Hexagonal La2Y2Si3 from first principles

The formula and the starting structure were drawn at random, so another structure may well be more stable.

How was it computed?
Structure relaxed by PBEsol in the program VASP. Relaxed separately: the machine-learned potential PET-OMAD-S.

Computing times, on virtual CPUs of a shared server
Method | k-points | One run
PBEsol (VASP) | 9×9×4 | 3.2 min on 2 CPUs
revTPSS (VASP) | 9×9×4 | 7.1 min on 4 CPUs
PET-OMAD-S | n/a | under 1 s on 1 CPU
One run is the wall time to compute the 7-atom cell from scratch, at fixed geometry with those k-points, plus any analysis of its bands, orbitals and charges, which differs between methods.

A machine-learned potential finds that this structure, once disturbed, distorts and gains at least 78 meV per atom. The density of states is a broadened average over interpolated bands, and can be 20% or more from the value at the Fermi level itself.

Where are the atoms?
The crystal is hexagonal (P-6m2). Its primitive cell in JSON:
{"lattice_angstrom": [[4.7194, 0.0, 0.0], [-2.3597, 4.0871, 0.0], [0.0, 0.0, 11.0488]], "species": ["Si", "Si", "Si", "Y", "Y", "La", "La"], "fractional": [[0.3333, 0.6667, 0.889], [0.6667, 0.3333, 0.5], [0.3333, 0.6667, 0.111], [0.0, 0.0, 0.0], [0.3333, 0.6667, 0.5], [0.6667, 0.3333, 0.769], [0.6667, 0.3333, 0.231]]}

What does the calculation predict?
Property | PBEsol | PET-OMAD-S
Formation energy (eV/atom) | −0.358 | −0.377
Volume per atom (Å³) | 30.44 | 30.50
Bulk modulus (GPa) | n/a | 53
Density of states at E_F (states/eV per atom) | 0.98 | n/a

It has no band gap in PBEsol, and the states at the Fermi level are mainly Y d and La d. LDA in the program GPAW has no result, as it didn't converge within the allowed steps.

What is known of its stability?
At 0 K, PET-OMAD-S finds a vibration that is very soft or unstable.